Relaxed structures from a DFT study of Mg on Si's site at the 90° Shockley partial in Si (Fd-3m)

They can include metastable forms and reference structures, such as a clean host or a free molecule. Learned potentials proposed many of the starting structures, and made any amorphous part.

The defect in the dipole's cell (MgSi575, charge -1, net moment 1 μB), relaxed in r2SCAN:
576
Lattice="18.8602 -18.9094 0.0129 21.0645 18.9094 -0.0214 0 0 15.3992" pbc="T T T"
Si 19.651 -16.151 0.019
Si 21.837 -15.347 0.019
Si 15.067 -13.013 0.01
Si 21.742 -12.989 0.014
Si 17.288 -12.209 0.014
Si 23.925 -12.157 0.013
Si 10.542 -9.904 0.008
Si 17.262 -9.844 0.011
Si 23.903 -9.815 0.009
Si 19.488 -9.054 0.011
Si 19.522 -6.694 0.012
Si 26.133 -6.69 0.002
Si 8.261 -5.891 0.008
Si 15.067 -5.908 0.005
Si 21.75 -5.899 0.01
Si 28.345 -5.92 0.025
Si 34.841 -3.668 0.006
Si 28.395 -3.574 0.033
Si 15.168 -3.54 0.005
Si 21.857 -3.541 0.011
Si 3.687 -2.756 0.02
Si 17.441 -2.762 0.006
Si 24.09 -2.744 0.004
Si 17.737 -0.411 0.014
Si 1.093 0.396 0.032
Si 19.975 0.394 -0.004
Si 20.247 2.745 0.007
Si 26.943 2.725 0.016
Si 34.072 2.671 0.033
Si 7.343 2.791 0.002
Si 13.74 2.893 0.018
Si 22.492 3.543 0.007
Si 36.261 3.532 0.024
Si 15.947 3.603 0.008
Si 29.313 5.816 0.043
Si 16.012 5.939 0.011
Si 22.609 5.902 0.005
Si 31.581 6.593 -0.013
Si 18.223 6.705 0.005
Si 24.852 6.679 0.006
Si 24.889 9.045 0.003
Si 11.644 9.067 -0.007
Si 18.249 9.051 0.008
Si 13.85 9.829 0.027
Si 20.457 9.845 0
Si 27.124 9.83 0.012
Si 20.427 12.2 -0.001
Si 27.102 12.203 0
Si 16.037 12.916 0
Si 22.635 12.994 -0.004
Si 22.545 15.352 -0.005
Si 18.129 16.12 -0.002
Si 3.357 -0.397 0.082
Si 7.635 0.428 0.071
Si 29.189 3.453 0.142
Si 13.832 12.162 0.06
Si 30.614 -2.861 0.172
Si 13.348 0.61 0.264
Si 31.185 -0.633 0.702
Si 11.135 0.615 1.256
Si 33.381 -0.633 1.689
Si 11.722 -3.433 1.805
Si 10.577 2.867 1.759
Si 18.426 -12.99 1.937
Si 25.027 -12.956 1.924
Si 13.89 -12.27 1.933
Si 20.632 -12.197 1.937
Si 13.89 -9.877 1.926
Si 20.601 -9.841 1.933
Si 27.189 -9.814 1.909
Si 9.428 -9.058 1.935
Si 16.13 -9.072 1.937
Si 29.406 -9.089 1.929
Si 22.809 -9.038 1.936
Si 29.405 -6.769 1.936
Si 9.437 -6.651 1.926
Si 16.167 -6.695 1.94
Si 22.839 -6.688 1.934
Si 18.414 -5.912 1.938
Si 25.054 -5.902 1.928
Si 11.688 -5.834 1.867
Si 25.147 -3.55 1.929
Si 4.839 -3.533 1.949
Si 18.519 -3.548 1.942
Si 33.769 -2.922 1.94
Si 20.77 -2.754 1.933
Si 14.058 -2.707 1.908
Si 21.04 -0.402 1.918
Si 27.62 -0.42 1.885
Si 23.306 0.394 1.872
Si 37.736 0.398 1.928
Si 23.568 2.745 1.942
Si 4.083 2.762 1.935
Si 16.957 2.752 1.938
Si 32.714 3.364 1.911
Si 19.182 3.542 1.935
Si 25.84 3.496 1.941
Si 6.232 3.611 1.906
Si 12.708 3.731 1.922
Si 32.714 5.779 1.91
Si 19.291 5.897 1.931
Si 25.972 5.872 1.926
Si 12.732 6.039 1.932
Si 14.946 6.74 1.936
Si 21.514 6.696 1.929
Si 8.344 6.773 1.863
Si 28.252 9.044 1.948
Si 14.953 9.067 1.948
Si 21.554 9.055 1.928
Si 17.156 9.837 1.935
Si 23.778 9.847 1.925
Si 17.128 12.176 1.938
Si 23.757 12.211 1.924
Si 19.317 12.982 1.927
Si 25.981 13.011 1.925
Si 19.227 15.331 1.924
Si 21.41 16.141 1.92
Si 21.102 18.499 1.934
Si 16.358 -16.151 1.955
Si 18.549 -15.345 1.953
Si 31.601 -6.016 2.028
Si 27.364 -2.776 1.96
Si 7.064 -2.708 1.956
Si 14.528 -0.378 2.01
Si 4.488 0.416 2.001
Si 16.745 0.397 1.962
Si 30.335 2.669 2.033
Si 28.231 6.655 1.962
Si 31.588 -3.694 2.103
Si 6.8 -0.341 2.107
Si 29.818 0.352 2.318
Si 11.234 -0.346 3.462
Si 34.273 0.331 3.693
Si 9.471 3.686 3.695
Si 26.092 -9.063 3.841
Si 12.774 -9.043 3.843
Si 12.793 -6.642 3.823
Si 10.663 -2.654 3.752
Si 24.297 -0.4 3.826
Si 36.582 -0.421 3.793
Si 26.517 0.375 3.778
Si 33.981 2.698 3.814
Si 13.677 2.781 3.828
Si 36.211 3.523 3.831
Si 9.45 6.012 3.766
Si 31.603 6.619 3.846
Si 24.863 6.689 3.844
Si 24.904 9.064 3.847
Si 27.143 12.262 3.849
Si 22.624 12.987 3.847
Si 22.528 15.342 3.844
Si 18.119 16.141 3.843
Si 19.665 -16.145 3.876
Si 21.847 -15.34 3.875
Si 15.063 -13.02 3.854
Si 21.738 -12.99 3.863
Si 17.287 -12.22 3.86
Si 23.93 -12.19 3.858
Si 10.545 -9.884 3.857
Si 17.263 -9.854 3.858
Si 23.894 -9.847 3.857
Si 19.488 -9.063 3.858
Si 19.524 -6.703 3.858
Si 26.098 -6.735 3.853
Si 28.313 -6.031 3.858
Si 15.054 -5.878 3.863
Si 21.748 -5.904 3.857
Si 8.326 -5.81 3.86
Si 28.337 -3.724 3.867
Si 34.831 -3.624 3.892
Si 15.128 -3.5 3.87
Si 21.853 -3.549 3.854
Si 8.316 -3.394 3.853
Si 3.662 -2.761 3.864
Si 24.08 -2.755 3.851
Si 17.421 -2.748 3.868
Si 3.347 -0.402 3.873
Si 17.719 -0.398 3.925
Si 1.119 0.406 3.852
Si 13.429 0.422 3.902
Si 19.988 0.392 3.877
Si 20.244 2.745 3.865
Si 26.972 2.706 3.872
Si 7.301 2.894 3.857
Si 22.484 3.542 3.86
Si 15.89 3.552 3.856
Si 29.344 5.819 3.905
Si 15.986 5.905 3.86
Si 22.616 5.906 3.851
Si 18.202 6.683 3.854
Si 11.642 6.777 3.854
Si 18.237 9.031 3.855
Si 11.639 9.097 3.862
Si 13.858 9.816 3.883
Si 20.443 9.836 3.852
Si 27.142 9.876 3.857
Si 13.846 12.137 3.918
Si 20.418 12.192 3.851
Si 16.028 12.946 3.87
Si 30.473 -2.863 4.032
Si 29.323 3.416 3.99
Si 7.71 0.604 4.123
Si 29.914 -0.609 4.529
Si 9.912 0.607 5.125
Si 27.698 -0.605 5.528
Si 10.445 2.853 5.629
Si 11.712 -3.442 5.738
Si 33.421 -0.432 5.722
Si 37.71 0.393 5.71
Si 8.359 6.754 5.716
Si 21.115 18.51 5.746
Si 16.301 -16.158 5.785
Si 18.512 -15.359 5.792
Si 18.415 -13 5.789
Si 25.027 -12.94 5.797
Si 13.938 -12.217 5.78
Si 20.624 -12.208 5.789
Si 20.59 -9.852 5.787
Si 13.914 -9.84 5.768
Si 27.197 -9.822 5.762
Si 9.428 -9.056 5.785
Si 16.15 -9.055 5.781
Si 22.798 -9.057 5.781
Si 29.402 -9.058 5.798
Si 9.435 -6.654 5.783
Si 16.182 -6.687 5.778
Si 22.821 -6.711 5.784
Si 29.401 -6.735 5.807
Si 31.606 -5.995 5.849
Si 18.427 -5.909 5.782
Si 25.032 -5.937 5.778
Si 11.682 -5.84 5.762
Si 18.535 -3.55 5.781
Si 25.096 -3.601 5.781
Si 4.823 -3.541 5.779
Si 27.306 -2.888 5.773
Si 20.785 -2.753 5.781
Si 33.712 -2.795 5.788
Si 7.036 -2.711 5.771
Si 14.018 -2.701 5.819
Si 21.065 -0.403 5.793
Si 4.332 0.409 5.823
Si 16.583 0.402 5.848
Si 23.304 0.404 5.775
Si 16.932 2.746 5.786
Si 4.096 2.774 5.783
Si 23.584 2.755 5.78
Si 19.158 3.535 5.778
Si 25.861 3.527 5.776
Si 32.859 3.498 5.78
Si 6.248 3.634 5.802
Si 12.655 3.585 5.756
Si 12.7 5.931 5.765
Si 19.285 5.893 5.777
Si 25.964 5.896 5.776
Si 32.78 5.872 5.769
Si 14.912 6.695 5.788
Si 21.51 6.691 5.772
Si 28.223 6.668 5.799
Si 14.937 9.034 5.804
Si 21.55 9.05 5.773
Si 28.251 9.054 5.781
Si 17.146 9.81 5.78
Si 23.774 9.84 5.769
Si 17.127 12.15 5.778
Si 23.752 12.204 5.767
Si 19.31 12.985 5.774
Si 25.969 13.01 5.766
Si 19.224 15.342 5.77
Si 21.412 16.147 5.769
Si 31.583 -3.671 5.907
Si 6.538 -0.375 5.883
Si 14.262 -0.339 5.948
Si 30.629 2.682 5.878
Si 31.234 0.376 6.181
Si 9.82 -0.376 7.309
Si 26.782 0.34 7.548
Si 10.414 -2.685 7.596
Si 24.458 -0.405 7.645
Si 34.525 0.369 7.609
Si 9.468 3.679 7.589
Si 9.442 6.003 7.644
Si 19.66 -16.149 7.71
Si 21.844 -15.345 7.715
Si 15.071 -13.004 7.713
Si 21.743 -12.988 7.714
Si 17.293 -12.207 7.716
Si 23.927 -12.156 7.713
Si 10.547 -9.875 7.713
Si 17.263 -9.841 7.712
Si 23.903 -9.814 7.71
Si 12.784 -9.062 7.696
Si 19.489 -9.053 7.712
Si 26.11 -9.03 7.688
Si 12.815 -6.676 7.674
Si 19.523 -6.693 7.713
Si 26.133 -6.69 7.704
Si 8.263 -5.888 7.708
Si 15.071 -5.903 7.705
Si 21.751 -5.9 7.71
Si 28.346 -5.92 7.727
Si 28.393 -3.575 7.737
Si 34.816 -3.639 7.687
Si 8.192 -3.514 7.699
Si 15.169 -3.536 7.705
Si 21.858 -3.541 7.711
Si 3.688 -2.753 7.72
Si 17.443 -2.761 7.706
Si 24.094 -2.748 7.705
Si 17.737 -0.411 7.714
Si 36.735 -0.414 7.666
Si 1.098 0.398 7.729
Si 19.975 0.393 7.696
Si 20.233 2.745 7.698
Si 27.011 2.703 7.663
Si 34.01 2.704 7.719
Si 7.346 2.792 7.703
Si 13.736 2.893 7.72
Si 29.331 3.433 7.713
Si 22.472 3.546 7.69
Si 36.227 3.54 7.704
Si 15.942 3.603 7.711
Si 29.35 5.834 7.71
Si 16.01 5.938 7.712
Si 22.604 5.905 7.698
Si 31.605 6.632 7.695
Si 11.645 6.746 7.686
Si 18.221 6.704 7.704
Si 24.847 6.687 7.696
Si 18.249 9.048 7.705
Si 11.644 9.069 7.695
Si 24.886 9.053 7.696
Si 13.85 9.83 7.729
Si 20.455 9.847 7.699
Si 27.116 9.854 7.695
Si 20.427 12.202 7.697
Si 27.099 12.221 7.69
Si 16.027 12.936 7.691
Si 22.635 12.996 7.695
Si 22.546 15.354 7.692
Si 18.112 16.131 7.692
Si 3.36 -0.395 7.781
Si 7.637 0.428 7.772
Si 13.829 12.163 7.763
Si 30.607 -2.839 7.868
Si 13.347 0.609 7.965
Si 31.142 -0.592 8.378
Si 11.135 0.615 8.957
Si 33.355 -0.616 9.368
Si 11.723 -3.431 9.506
Si 10.577 2.867 9.462
Si 16.361 -16.151 9.624
Si 18.552 -15.345 9.634
Si 18.426 -12.989 9.638
Si 25.028 -12.954 9.624
Si 13.892 -12.267 9.637
Si 20.633 -12.196 9.637
Si 13.891 -9.874 9.629
Si 20.602 -9.84 9.634
Si 27.19 -9.811 9.61
Si 9.429 -9.052 9.641
Si 16.131 -9.07 9.639
Si 29.406 -9.084 9.631
Si 22.81 -9.037 9.636
Si 29.405 -6.762 9.641
Si 16.168 -6.693 9.641
Si 22.841 -6.687 9.635
Si 9.438 -6.647 9.63
Si 18.415 -5.911 9.639
Si 25.056 -5.899 9.63
Si 11.689 -5.832 9.569
Si 4.84 -3.533 9.649
Si 18.521 -3.547 9.642
Si 25.15 -3.548 9.633
Si 33.759 -2.906 9.631
Si 20.772 -2.753 9.633
Si 14.059 -2.707 9.609
Si 21.047 -0.402 9.616
Si 27.627 -0.415 9.597
Si 23.317 0.393 9.567
Si 37.732 0.397 9.611
Si 23.572 2.747 9.596
Si 4.084 2.763 9.634
Si 16.958 2.752 9.638
Si 32.717 3.374 9.637
Si 19.182 3.542 9.633
Si 25.842 3.503 9.58
Si 6.233 3.612 9.606
Si 12.708 3.73 9.625
Si 32.715 5.788 9.62
Si 19.292 5.897 9.629
Si 25.969 5.881 9.606
Si 12.732 6.038 9.633
Si 14.946 6.739 9.637
Si 21.514 6.696 9.626
Si 28.222 6.684 9.622
Si 8.344 6.775 9.564
Si 14.954 9.067 9.648
Si 21.554 9.055 9.625
Si 28.248 9.063 9.61
Si 17.156 9.837 9.628
Si 23.778 9.848 9.623
Si 17.127 12.177 9.623
Si 23.758 12.212 9.622
Si 19.316 12.983 9.622
Si 25.981 13.011 9.625
Si 19.225 15.333 9.612
Si 21.409 16.141 9.614
Si 21.099 18.499 9.623
Si 31.598 -6.001 9.727
Si 27.367 -2.77 9.663
Si 7.064 -2.708 9.656
Si 14.529 -0.378 9.711
Si 4.489 0.416 9.701
Si 16.745 0.397 9.662
Si 30.335 2.685 9.702
Si 31.579 -3.674 9.803
Si 6.801 -0.34 9.807
Si 29.819 0.374 10.038
Si 11.234 -0.346 11.164
Si 34.291 0.307 11.379
Si 9.469 3.686 11.396
Si 26.096 -9.054 11.542
Si 12.769 -9.049 11.547
Si 12.791 -6.646 11.524
Si 10.662 -2.655 11.454
Si 24.308 -0.394 11.528
Si 36.595 -0.431 11.479
Si 1.115 0.404 11.546
Si 26.525 0.395 11.482
Si 26.909 2.742 11.518
Si 34.048 2.674 11.492
Si 13.681 2.78 11.529
Si 22.506 3.54 11.542
Si 29.164 3.519 11.525
Si 36.253 3.517 11.51
Si 22.62 5.904 11.545
Si 9.45 6.011 11.466
Si 24.866 6.685 11.538
Si 24.906 9.061 11.542
Si 20.419 12.19 11.547
Si 27.145 12.251 11.546
Si 22.625 12.984 11.546
Si 22.528 15.34 11.541
Si 18.129 16.133 11.537
Si 19.659 -16.146 11.567
Si 21.842 -15.34 11.57
Si 15.06 -13.027 11.556
Si 21.739 -12.988 11.563
Si 17.284 -12.221 11.561
Si 23.931 -12.187 11.559
Si 10.542 -9.901 11.564
Si 17.263 -9.855 11.559
Si 23.897 -9.842 11.557
Si 19.488 -9.062 11.559
Si 19.525 -6.702 11.558
Si 26.106 -6.723 11.555
Si 28.321 -6.009 11.563
Si 15.053 -5.88 11.564
Si 21.749 -5.901 11.558
Si 8.325 -5.812 11.563
Si 28.353 -3.694 11.575
Si 34.845 -3.643 11.567
Si 15.128 -3.501 11.57
Si 21.856 -3.546 11.555
Si 8.315 -3.395 11.554
Si 3.662 -2.765 11.564
Si 17.421 -2.748 11.568
Si 24.082 -2.748 11.551
Si 3.345 -0.405 11.57
Si 17.721 -0.398 11.623
Si 13.43 0.422 11.602
Si 19.992 0.393 11.574
Si 20.26 2.746 11.555
Si 7.298 2.894 11.558
Si 15.895 3.552 11.559
Si 15.989 5.904 11.56
Si 29.295 5.864 11.552
Si 31.582 6.596 11.552
Si 18.205 6.683 11.553
Si 11.642 6.777 11.554
Si 18.239 9.032 11.55
Si 11.639 9.097 11.561
Si 13.857 9.819 11.581
Si 20.446 9.835 11.551
Si 27.147 9.861 11.55
Si 13.846 12.142 11.613
Si 16.034 12.933 11.556
Si 30.487 -2.818 11.737
Si 7.708 0.603 11.824
Si 29.973 -0.534 12.279
Si 9.911 0.607 12.825
Si 27.729 -0.555 13.245
Si 10.445 2.852 13.328
Si 11.712 -3.445 13.438
Si 33.525 -0.527 13.421
Si 37.712 0.385 13.408
Si 8.358 6.755 13.415
Si 21.116 18.507 13.444
Si 16.31 -16.165 13.485
Si 18.516 -15.362 13.491
Si 18.414 -13.002 13.489
Si 25.026 -12.94 13.497
Si 13.91 -12.244 13.479
Si 20.623 -12.207 13.488
Si 13.907 -9.858 13.468
Si 20.592 -9.85 13.486
Si 27.198 -9.821 13.462
Si 9.424 -9.066 13.486
Si 16.143 -9.063 13.48
Si 22.8 -9.052 13.481
Si 29.403 -9.056 13.496
Si 9.434 -6.662 13.484
Si 16.179 -6.693 13.478
Si 22.827 -6.704 13.483
Si 29.405 -6.732 13.505
Si 31.609 -5.987 13.545
Si 18.424 -5.911 13.481
Si 25.038 -5.923 13.479
Si 11.68 -5.844 13.462
Si 4.823 -3.551 13.48
Si 18.534 -3.552 13.48
Si 25.109 -3.584 13.482
Si 33.763 -2.866 13.49
Si 20.783 -2.752 13.481
Si 27.318 -2.848 13.475
Si 7.033 -2.712 13.47
Si 14.018 -2.702 13.518
Si 21.065 -0.402 13.491
Si 4.326 0.408 13.522
Si 16.586 0.403 13.546
Si 23.302 0.407 13.473
Si 16.946 2.746 13.485
Mg 30.481 2.68 13.515
Si 4.087 2.773 13.483
Si 23.585 2.758 13.479
Si 33.014 3.397 13.469
Si 19.178 3.535 13.477
Si 25.853 3.532 13.476
Si 6.241 3.633 13.501
Si 12.656 3.585 13.456
Si 32.756 5.786 13.467
Si 12.701 5.93 13.464
Si 19.29 5.894 13.477
Si 25.959 5.896 13.476
Si 14.913 6.695 13.486
Si 21.517 6.686 13.473
Si 28.217 6.657 13.502
Si 14.937 9.035 13.501
Si 21.554 9.046 13.473
Si 28.248 9.04 13.484
Si 17.148 9.808 13.477
Si 23.78 9.833 13.471
Si 17.13 12.146 13.474
Si 23.753 12.198 13.468
Si 19.314 12.98 13.472
Si 25.973 12.995 13.469
Si 19.23 15.335 13.468
Si 21.415 16.144 13.467
Si 31.598 -3.662 13.6
Si 6.533 -0.376 13.583
Si 14.264 -0.34 13.648
Si 31.436 0.293 13.935
Si 9.818 -0.377 15.009
Si 10.412 -2.687 15.295
Si 24.448 -0.401 15.347
Si 34.563 0.336 15.324
Si 26.761 0.362 15.256
Si 9.465 3.678 15.287
Si 9.442 6.002 15.342
Si 12.775 -9.074 15.393
Si 26.109 -9.03 15.386
Si 12.812 -6.685 15.372
Si 8.19 -3.517 15.397
Si 36.765 -0.426 15.378
Si 11.645 6.744 15.384
